Relaxed point defects in AgHg2InS4 (Cm)

Each is one defect in a periodic cell, named by the atoms that it adds and removes. Nearby atoms may have rearranged, and its site needn't be the most stable one. Unless it was free, the lattice is the bulk crystal's, which may come from another functional.

V in place of one In atom (Ag6Hg12In5S24V, charge +2), loosely relaxed in r2SCAN+rVV10:
48
Lattice="4.3053 -6.1833 6.4203 4.3053 6.1833 6.4203 -10.8167 -6.1833 6.3277" pbc="T T T"
In -1.597 -2.078 2.936
S -1.509 0 4.404
S -1.59 -4.129 4.459
S -5.458 -4.154 5.236
S 2.169 -2.066 5.294
S 2.163 2.069 5.294
Hg 0.708 -4.118 5.588
Hg 0.76 0 5.646
Ag 4.289 -6.182 6.438
Ag -3.144 0.005 6.402
Ag -3.259 -4.252 6.475
S 4.576 -4.093 7.75
S -2.965 -2.109 7.749
S 4.58 0 7.811
S 4.577 4.096 7.752
S -3.261 -6.18 8.102
S 0.474 -4.111 8.251
S 0.488 0.002 8.274
S -6.735 -6.189 8.421
Hg -8.605 -8.365 9.183
Hg -8.606 -4.003 9.183
Hg -0.848 -2.036 9.17
Hg -0.854 2.037 9.18
Hg -0.616 -6.18 9.26
In -4.864 -2.072 9.265
In 2.711 -4.108 9.358
In 2.716 -0.003 9.377
V -4.9 -6.183 9.489
S -4.744 -8.119 10.682
S -4.754 -4.251 10.687
S -4.872 0 10.774
S 2.711 -2.055 10.882
S -1.154 -2.048 11.647
S -1.117 -6.193 11.667
S 6.401 -0.001 11.672
Hg -2.557 -0.009 11.76
Hg -2.489 -8.249 12.05
Hg 5.005 -2.063 12.012
Hg -2.482 -4.136 12.05
Ag -6.339 -8.196 12.654
Ag -6.354 -4.164 12.662
Ag 1.036 -1.923 12.897
S 1.342 -4.069 14.169
S -2.8 -8.272 14.655
S -2.803 -4.102 14.655
S 4.775 -2.075 14.674
Hg -4.148 -6.185 15.542
In -0.559 -4.118 15.681

V in place of one In atom (Ag6Hg12In5S24V, atomic moments summing to 1.8 μB), relaxed in r2SCAN+rVV10:
48
Lattice="4.3053 -6.1833 6.4203 4.3053 6.1833 6.4203 -10.8167 -6.1833 6.3277" pbc="T T T"
In -1.585 -2.063 2.952
S -1.493 -0.004 4.431
S -1.57 -4.126 4.452
S -5.479 -4.113 5.21
S 2.137 -2.074 5.236
S 2.136 2.079 5.238
Hg 0.72 -4.107 5.638
Hg 0.791 0.002 5.681
Ag -3.27 -4.201 6.408
Ag -3.159 0.003 6.385
S -2.982 -2.087 7.742
S 4.576 -4.116 7.802
S 4.565 -0.007 7.811
S 4.582 4.109 7.796
S -3.146 -6.181 7.939
S -6.898 -6.181 8.318
S 0.485 -4.121 8.281
S 0.486 0.001 8.297
Hg -8.424 -8.172 9.081
Hg -0.884 -6.181 9.142
Hg -8.428 -4.192 9.083
Hg -0.896 -2.056 9.164
Hg -0.895 2.062 9.168
In -4.841 -2.084 9.323
V -4.84 -6.187 9.443
In 2.716 -4.127 9.38
In 2.718 -0.005 9.387
S -4.766 -8.171 10.739
S -4.772 -4.201 10.74
S -4.793 -0.004 10.805
S 2.729 -2.06 10.879
S -1.082 -6.187 11.627
S -1.18 -2.08 11.626
S 6.397 0.002 11.67
Hg -2.532 -4.173 12.048
Hg -2.525 -8.203 12.055
Hg 5.023 -2.071 12.06
Hg -2.53 -0.003 12.067
Ag -6.415 -8.245 12.689
Ag -6.417 -4.135 12.694
Ag -6.496 -0.003 12.736
Ag 1.021 -1.978 12.833
S 1.327 -4.095 14.163
S -2.778 -8.249 14.675
S -2.773 -4.116 14.672
S 4.791 -2.06 14.702
Hg -4.137 -6.177 15.532
In -0.531 -4.109 15.745

V in place of one In atom (Ag6Hg12In5S24V, charge +1, atomic moments summing to 0.9 μB), relaxed in r2SCAN+rVV10:
48
Lattice="4.3053 -6.1833 6.4203 4.3053 6.1833 6.4203 -10.8167 -6.1833 6.3277" pbc="T T T"
In -1.588 -2.063 2.946
S -1.484 -0.003 4.423
S -1.576 -4.124 4.458
S -5.486 -4.122 5.217
S 2.164 -2.074 5.275
S 2.162 2.078 5.274
Hg 0.717 -4.115 5.622
Hg 0.796 0.002 5.678
Ag -3.273 -4.213 6.429
Ag -3.155 0.005 6.386
S -2.977 -2.098 7.736
S 4.578 -4.101 7.769
S 4.571 -0.005 7.813
S 4.578 4.096 7.768
S -3.189 -6.181 8.011
S 0.481 -4.116 8.27
S 0.486 0.002 8.295
S -6.883 -6.188 8.352
Hg -8.522 -8.252 9.137
Hg -8.52 -4.113 9.137
Hg -0.803 -6.177 9.168
Hg -0.878 -2.046 9.163
Hg -0.88 2.052 9.17
In -4.84 -2.097 9.311
V -4.903 -6.189 9.388
In 2.718 -4.126 9.371
In 2.72 -0.004 9.388
S -4.735 -8.109 10.682
S -4.744 -4.267 10.684
S -4.818 -0.002 10.786
S 2.726 -2.062 10.882
S -1.094 -6.189 11.631
S -1.187 -2.073 11.629
S 6.406 0.001 11.677
Hg 5.019 -2.063 12.047
Hg -2.548 -0.004 11.987
Hg -2.503 -8.209 12.09
Hg -2.503 -4.17 12.089
Ag -6.36 -8.217 12.657
Ag -6.364 -4.156 12.662
Ag -6.498 -0.002 12.746
Ag 1.019 -1.963 12.85
S 1.331 -4.079 14.157
S -2.788 -8.265 14.688
S -2.789 -4.104 14.686
S 4.783 -2.064 14.693
Hg -4.147 -6.182 15.541
In -0.535 -4.097 15.728
